Relaxed structures: La2MnIr3

One point defect at a time was put into La2MnIr3: Mn vacancy; La-on-Mn antisite; Ir vacancy. The perfect cell has 24 atoms. Its lattice was held, and the atoms relaxed.

La2MnIr3 (R-3m), spin-polarized, relaxed in r2SCAN:
{"group": "R-3m", "cell": {"a": 5.642, "c": 12.457}, "sites": [["Ir", "9d", 0, 0.5, 0.5], ["La", "6c", 0, 0, 0.3737], ["Mn", "3a", 0, 0, 0]]}

La2MnIr3 (R-3m), spin-polarized, relaxed in PBEsol:
{"group": "R-3m", "cell": {"a": 5.536, "c": 12.384}, "sites": [["Ir", "9d", 0, 0.5, 0.5], ["La", "6c", 0, 0, 0.3748], ["Mn", "3a", 0, 0, 0]]}

La2MnIr3 (R-3m), spin-polarized, relaxed in r2SCAN+rVV10:
{"group": "R-3m", "cell": {"a": 5.612, "c": 12.42}, "sites": [["Ir", "9d", 0, 0.5, 0.5], ["La", "6c", 0, 0, 0.374], ["Mn", "3a", 0, 0, 0]]}

A neutral Mn vacancy in La2MnIr3 (R-3m), 24-atom cell, spin-polarized, relaxed in r2SCAN:
{"group": "R-3m", "cell": {"a": 11.285, "c": 12.457}, "sites": [["Ir", "18g", 0, 0.2514, 0.5], ["Ir", "18h", 0.0806, 0.1613, 0.1743], ["La", "6c", 0, 0, 0.3767], ["La", "18h", 0.0086, 0.5043, 0.6278], ["Mn", "9e", 0, 0.5, 0]]}

A neutral Mn vacancy in La2MnIr3 (R-3m), 24-atom cell, spin-polarized, relaxed in PBEsol:
{"group": "R-3m", "cell": {"a": 11.073, "c": 12.384}, "sites": [["Ir", "18g", 0, 0.2509, 0.5], ["Ir", "18h", 0.0815, 0.163, 0.1756], ["La", "6c", 0, 0, 0.3781], ["La", "18h", 0.0077, 0.5038, 0.6263], ["Mn", "9e", 0, 0.5, 0]]}

A neutral Mn vacancy in La2MnIr3 (R-3m), 24-atom cell, spin-polarized, relaxed in r2SCAN+rVV10:
{"group": "R-3m", "cell": {"a": 11.224, "c": 12.42}, "sites": [["Ir", "18g", 0, 0.2512, 0.5], ["Ir", "18h", 0.0807, 0.1614, 0.1739], ["La", "6c", 0, 0, 0.3769], ["La", "18h", 0.0089, 0.5044, 0.6274], ["Mn", "9e", 0, 0.5, 0]]}

A neutral La-on-Mn antisite in La2MnIr3 (R-3m), 24-atom cell, spin-polarized, relaxed in r2SCAN:
{"group": "R-3m", "cell": {"a": 11.285, "c": 12.457}, "sites": [["Ir", "18g", 0, 0.2501, 0.5], ["Ir", "18h", 0.0861, 0.1721, 0.1751], ["La", "3a", 0, 0, 0], ["La", "6c", 0, 0, 0.379], ["La", "18h", 0.0096, 0.5048, 0.3747], ["Mn", "9e", 0, 0.5, 0]]}

A neutral La-on-Mn antisite in La2MnIr3 (R-3m), 24-atom cell, spin-polarized, relaxed in PBEsol:
{"group": "R-3m", "cell": {"a": 11.073, "c": 12.384}, "sites": [["Ir", "18g", 0, 0.2496, 0.5], ["Ir", "18h", 0.086, 0.172, 0.1766], ["La", "3a", 0, 0, 0], ["La", "6c", 0, 0, 0.38], ["La", "18h", 0.009, 0.5045, 0.3755], ["Mn", "9e", 0, 0.5, 0]]}

A neutral La-on-Mn antisite in La2MnIr3 (R-3m), 24-atom cell, spin-polarized, relaxed in r2SCAN+rVV10:
{"group": "R-3m", "cell": {"a": 11.224, "c": 12.42}, "sites": [["Ir", "18g", 0, 0.2501, 0.5], ["Ir", "18h", 0.086, 0.1719, 0.1751], ["La", "3a", 0, 0, 0], ["La", "6c", 0, 0, 0.3791], ["La", "18h", 0.0092, 0.5046, 0.375], ["Mn", "9e", 0, 0.5, 0]]}

A neutral Ir vacancy in La2MnIr3 (R-3m), 24-atom cell, spin-polarized, relaxed in r2SCAN:
{"group": "C2/m", "cell": {"a": 10.555, "b": 11.285, "c": 7.726, "beta": 95.61}, "sites": [["Ir", "2b", 0, 0.5, 0], ["Ir", "4f", 0.25, 0.25, 0.5], ["Ir", "8j", 0.1272, 0.3745, 0.7542], ["Ir", "8j", 0.1315, 0.1229, 0.7417], ["La", "4i", 0.1131, 0, 0.3559], ["La", "4i", 0.1235, 0.5, 0.3848], ["La", "8j", 0.126, 0.252, 0.125], ["Mn", "4h", 0, 0.251, 0.5], ["Mn", "4i", 0.2474, 0.5, 0.0099]]}

A neutral Ir vacancy in La2MnIr3 (R-3m), 24-atom cell, spin-polarized, relaxed in PBEsol:
{"group": "C2/m", "cell": {"a": 10.442, "b": 11.073, "c": 7.61, "beta": 94.9}, "sites": [["Ir", "2b", 0, 0.5, 0], ["Ir", "4f", 0.25, 0.25, 0.5], ["Ir", "8j", 0.1257, 0.3742, 0.7536], ["Ir", "8j", 0.1317, 0.1225, 0.7444], ["La", "4i", 0.1167, 0, 0.3601], ["La", "4i", 0.1237, 0.5, 0.3838], ["La", "8j", 0.1244, 0.2488, 0.1231], ["Mn", "4h", 0, 0.25, 0.5], ["Mn", "4i", 0.2435, 0.5, 0.0113]]}

A neutral Ir vacancy in La2MnIr3 (R-3m), 24-atom cell, spin-polarized, relaxed in r2SCAN+rVV10:
{"group": "C2/m", "cell": {"a": 10.514, "b": 11.224, "c": 7.69, "beta": 95.48}, "sites": [["Ir", "2b", 0, 0.5, 0], ["Ir", "4f", 0.25, 0.25, 0.5], ["Ir", "8j", 0.127, 0.3745, 0.754], ["Ir", "8j", 0.1311, 0.1229, 0.7424], ["La", "4i", 0.1141, 0, 0.3566], ["La", "4i", 0.1236, 0.5, 0.3845], ["La", "8j", 0.1254, 0.2513, 0.1245], ["Mn", "4h", 0, 0.2509, 0.5], ["Mn", "4i", 0.2475, 0.5, 0.0095]]}
